Relaxed surfaces of SiO2 (I-43m)

Miller indices refer to the conventional cell with roughly a = 8.8 Å. A slab's termination, or an adsorbate's site, needn't be the most stable one. Unless it was free, the lattice is the bulk crystal's, which may come from another functional.

A (111) slab (60 O and 30 Si atoms), relaxed in r2SCAN with the first 36 atoms held:
90
Lattice="12.4071 0 0 6.2036 10.7449 0 0 0 26.383" pbc="T T F"
O 3.752 0.086 11.925
O 8.655 0.086 11.925
O 1.95 3.206 11.925
O 10.457 3.206 11.925
O 4.402 7.453 11.925
O 8.005 7.453 11.925
O 6.204 0.751 12.577
O 3.752 4.997 12.577
O 8.655 4.997 12.577
Si 4.653 0.895 12.987
Si 7.754 0.895 12.987
O 4.253 2.456 12.987
O 8.154 2.456 12.987
Si 3.102 3.582 12.987
Si 9.305 3.582 12.987
O 6.204 5.834 12.987
Si 4.653 6.268 12.987
Si 7.754 6.268 12.987
O 4.402 0.289 14.458
O 8.005 0.289 14.458
O 2.452 3.667 14.458
O 9.956 3.667 14.458
O 4.253 6.788 14.458
O 8.154 6.788 14.458
O 12.407 4.332 15.11
O 9.956 8.579 15.11
O 14.859 8.579 15.11
Si 10.856 4.477 15.519
Si 13.958 4.477 15.519
O 10.457 6.037 15.52
O 14.357 6.037 15.52
Si 9.305 7.163 15.519
Si 15.509 7.163 15.519
O 12.407 9.415 15.52
Si 10.856 9.849 15.519
Si 13.958 9.849 15.519
O 10.234 3.13 6.919
O 15.009 5.572 7.516
O 9.793 8.528 7.492
O 12.401 4.703 7.578
O 10.088 5.777 7.7
Si 10.789 4.255 7.784
O 14.747 8.353 7.759
O 12.343 9.574 7.757
Si 13.805 9.485 8.287
Si 13.698 4.993 8.412
Si 9.811 7.126 8.441
Si 15.068 6.876 8.478
Si 10.894 9.202 8.483
O 13.737 6.427 9.318
O 8.477 7.055 9.35
O 16.385 7.106 9.339
O 10.525 10.514 9.327
O 14.169 3.782 9.352
O 10.746 3.974 9.447
O 11.04 7.829 9.37
O 14.282 10.5 9.366
O 9.957 1.444 10.042
O 2.433 1.392 10.061
O 6.221 8.076 10.103
Si 3.147 0.017 10.436
Si 10.878 2.74 10.436
Si 7.786 8.019 10.437
O 8.34 9.522 10.357
O 16.486 9.54 10.353
Si 9.314 0.062 10.463
O 12.395 2.181 10.522
Si 13.927 2.654 10.47
Si 4.677 8.045 10.453
O 10.682 1.037 16.402
O 7.754 9.874 16.577
O 10.561 3.757 16.942
O 14.195 3.818 16.942
O 14.482 10.455 16.945
O 8.58 7.308 16.976
O 16.314 7.361 16.96
O 10.372 10.42 16.951
Si 9.663 0.343 17.475
Si 10.961 2.298 17.517
Si 7.833 8.592 17.599
Si 8.882 10.679 17.572
Si 17.228 8.388 17.708
O 2.413 1.439 17.872
O 6.31 8.044 18.007
O 12.412 2.271 18.108
O 16.648 9.758 18.149
Si 13.987 2.854 18.29
O 9.754 1.611 18.49
O 8.636 9.455 18.722
O 14.356 3.491 19.622

A (110) slab (24 O and 12 Si atoms), relaxed in r2SCAN:
36
Lattice="7.5978 0 0 -2.5326 7.1633 0 0 0 26.1271" pbc="T T F"
O -0.705 5.633 6.785
Si -1.224 6.041 8.148
O 4.928 6.981 8.186
Si 6.329 0.73 8.669
O 4.894 0.16 8.917
O 6.549 2.246 8.984
O -0.289 7.015 9.125
O -1.685 4.847 9.223
Si 3.577 0.094 9.925
Si -1.148 3.568 9.979
O 0.34 3.716 10.58
O 3.489 1.493 10.703
O 1.396 6.105 10.996
O 5.433 3.183 11.175
O 2.895 3.983 11.242
Si 1.402 4.561 11.448
Si 3.92 2.777 11.561
O 0.982 4.456 13
O 3.873 2.411 13.127
Si 1.312 4.621 14.567
Si 3.833 2.842 14.679
O 2.79 4.057 14.885
O 1.19 6.183 14.952
O 5.291 3.351 15.131
O 0.244 3.787 15.424
O 3.39 1.559 15.547
Si 3.746 0.107 16.148
Si -1.103 3.403 16.202
O 5.131 0.027 16.904
O 6.71 2.066 17.002
O -0.066 6.923 17.144
O -1.48 4.667 17.21
Si -1.421 6.211 17.458
O 4.939 6.973 17.941
Si 6.104 0.86 17.979
O 5.546 1.213 19.342

A (111) slab (60 O and 30 Si atoms), relaxed in r2SCAN with the first 36 atoms held:
90
Lattice="12.4071 0 0 6.2036 10.7449 0 0 0 25.7307" pbc="T T F"
O 4.402 0.289 11.273
O 8.005 0.289 11.273
O 2.452 3.667 11.273
O 9.956 3.667 11.273
O 4.253 6.788 11.273
O 8.154 6.788 11.273
O 12.407 4.332 11.925
O 9.956 8.579 11.925
O 14.859 8.579 11.925
Si 10.856 4.477 12.335
Si 13.958 4.477 12.335
O 10.457 6.037 12.335
O 14.357 6.037 12.335
Si 9.305 7.163 12.335
Si 15.509 7.163 12.335
O 12.407 9.415 12.335
Si 10.856 9.849 12.335
Si 13.958 9.849 12.335
O 10.605 3.871 13.805
O 14.209 3.871 13.805
O 8.655 7.249 13.805
O 16.159 7.249 13.805
O 10.457 10.37 13.805
O 14.357 10.37 13.805
O 2.452 1.415 14.458
O 9.956 1.415 14.458
O 6.204 7.914 14.458
Si 3.102 0 14.867
Si 9.305 0 14.867
O 12.407 2.252 14.867
Si 1.551 2.686 14.867
Si 10.856 2.686 14.867
Si 4.653 8.059 14.867
Si 7.754 8.059 14.867
O 8.154 9.619 14.867
O 16.66 9.619 14.867
O 12.407 2.378 7.224
O 8.263 9.556 7.224
O 16.552 9.556 7.224
Si 2.545 0.199 7.912
Si 9.863 0.199 7.912
Si 1.445 2.104 7.912
Si 10.962 2.104 7.912
Si 5.104 8.442 7.912
Si 7.303 8.442 7.912
O 10.478 3.453 8.645
O 14.337 3.453 8.645
O 8.229 7.347 8.645
O 16.585 7.347 8.645
O 10.159 10.689 8.645
O 14.656 10.689 8.645
O 1.446 0.835 8.99
O 10.961 0.835 8.99
O 6.204 9.075 8.99
O 6.204 0.882 9.433
O 3.866 4.931 9.433
O 8.541 4.931 9.433
O 4.088 2.36 9.705
O 8.319 2.36 9.705
O 6.204 6.024 9.705
Si 4.653 0.864 9.8
Si 7.754 0.864 9.8
Si 3.075 3.598 9.8
Si 9.332 3.598 9.8
Si 4.625 6.283 9.8
Si 7.782 6.283 9.8
O 3.807 0.117 16.303
O 8.6 0.117 16.303
O 2.005 3.239 16.303
O 10.402 3.239 16.303
O 4.401 7.389 16.303
O 8.006 7.389 16.303
O 6.204 0.766 17.168
O 3.765 4.989 17.168
O 8.642 4.989 17.168
Si 4.614 0.849 17.504
Si 7.793 0.849 17.504
O 4.198 2.424 17.511
O 8.209 2.424 17.511
Si 3.042 3.571 17.504
Si 9.365 3.571 17.504
O 6.204 5.897 17.511
Si 4.632 6.325 17.504
Si 7.775 6.325 17.504
O 4.296 0.177 18.916
O 8.112 0.177 18.916
O 2.301 3.631 18.916
O 10.106 3.631 18.916
O 4.209 6.936 18.916
O 8.198 6.936 18.916

A (211) slab (36 O and 18 Si atoms), relaxed in r2SCAN with the first 19 atoms held:
54
Lattice="7.5978 0 0 0 12.4071 0 0 0 25.5051" pbc="T T F"
O 3.799 6.204 11.278
O 6.332 1.95 11.482
O 6.332 10.457 11.482
Si 3.799 4.653 11.712
Si 3.799 7.754 11.712
O 5.27 4.253 12.233
O 5.27 8.154 12.233
Si 6.331 3.102 12.608
Si 6.331 9.305 12.608
O 0.205 3.752 12.694
O 0.205 8.655 12.694
O 2.737 4.402 12.897
O 2.737 8.005 12.897
O 0.857 6.204 13.359
Si 1.266 4.653 13.503
Si 1.266 7.754 13.503
O 5.922 2.452 14.023
O 5.922 9.956 14.023
O 6.332 0 14.86
O 1.202 12.239 7.664
O 4.092 7.656 8.145
O 2.695 2.046 8.432
O 2.69 10.028 8.409
Si 1.486 0.964 8.786
Si 1.554 11.026 8.804
Si 3.86 8.94 8.939
O 5.287 2.323 9.113
O 5.158 9.985 9.122
O 0.256 1.896 9.268
Si 3.799 2.728 9.295
O 0.185 10.34 9.291
O 6.127 12.348 9.752
Si 6.319 10.719 9.879
O 1.98 12.277 9.897
Si 6.454 1.472 9.957
O 3.375 3.74 10.393
O 3.365 8.724 10.528
O 1.299 4.177 15.01
O 1.313 8.3 15.077
Si 6.283 1.591 15.341
Si 6.11 10.902 15.292
O 3.18 0.053 15.425
O 0.098 1.998 15.914
Si 1.211 9.585 15.954
O 7.483 10.373 16.08
O 5.035 1.763 16.35
Si 1.031 3.314 16.418
O 4.938 10.639 16.365
Si 3.499 1.312 16.552
O 2.496 2.5 16.604
Si 3.53 11.391 16.613
O 2.45 10.136 16.717
O 0.516 4.143 17.588
O 3.498 0.12 17.767

A (411) slab (60 O and 30 Si atoms), relaxed in r2SCAN with the first 36 atoms held:
90
Lattice="12.4071 0 0 -6.2036 13.1597 0 0 0 23.5423" pbc="T T F"
O 1.95 0.424 9.912
O 10.457 0.424 9.912
O 6.204 6.203 10.228
O -2.452 8.821 10.178
O 2.452 8.821 10.178
O 4.253 1.651 10.346
O 8.154 1.651 10.346
O 4.402 4.268 10.296
O 8.005 4.268 10.296
Si 4.653 5.849 10.479
Si 7.754 5.849 10.479
Si 3.102 0.731 10.996
Si 9.305 0.731 10.996
O 0 8.655 11.095
Si -1.551 8.773 11.513
Si 1.551 8.773 11.513
O -2.452 12.499 11.479
O 2.452 12.499 11.479
O 4.253 6.273 11.98
O 8.154 6.273 11.98
O 2.452 1.51 12.246
O 9.956 1.51 12.246
O 0 12.052 12.296
O -1.95 7.499 12.414
O 1.95 7.499 12.414
O -1.802 10.117 12.364
O 1.802 10.117 12.364
Si -1.551 11.698 12.547
Si 1.551 11.698 12.547
Si -3.102 6.58 13.064
Si 3.102 6.58 13.064
O 0 1.344 13.163
O 2.452 5.188 13.546
O 9.956 5.188 13.546
Si 1.551 1.462 13.581
Si 10.856 1.462 13.581
Si 3.043 2.296 6.758
Si 9.365 2.296 6.758
O 2.371 0.912 7.342
O 10.036 0.912 7.342
O 6.204 10.032 7.377
O -3.626 8.966 7.707
O 3.626 8.966 7.707
O 3.775 2.95 8.081
O 8.632 2.95 8.081
Si 4.772 10.082 8.142
Si 7.635 10.082 8.142
O -4.227 11.598 8.136
O 4.227 11.598 8.136
O 0 0.189 8.194
Si -4.623 13.146 8.402
Si 4.623 13.146 8.402
O 6.204 2.803 9.034
Si -3.669 8.371 9.262
Si 3.669 8.371 9.262
Si 4.65 2.921 9.438
Si 7.757 2.921 9.438
O 3.858 6.772 9.396
O 8.549 6.772 9.396
O 4.893 9.404 9.643
O 7.514 9.404 9.643
O -2.092 12.005 14.055
O 2.092 12.005 14.055
O 3.914 7.349 14.204
O 8.493 7.349 14.204
O -4.454 10.549 14.253
O 4.454 10.549 14.253
O 1.932 0.165 14.49
O 10.476 0.165 14.49
O 1.77 2.858 14.463
O 10.637 2.858 14.463
Si -1.635 4.474 14.745
Si 1.635 4.474 14.745
Si -3.567 11.879 14.734
Si 3.567 11.879 14.734
O 0 4.784 14.883
Si 4.57 7.06 15.637
Si 7.837 7.06 15.637
O 6.204 6.739 15.665
Si -4.676 10.088 15.846
Si 4.676 10.088 15.846
O -2.343 5.323 16.078
O 2.343 5.323 16.078
O 3.829 5.597 16.138
O 8.578 5.597 16.138
O 4.348 8.548 16.315
O 8.059 8.548 16.315
O 6.204 10.363 16.302
O -3.646 11.319 16.306
O 3.646 11.319 16.306
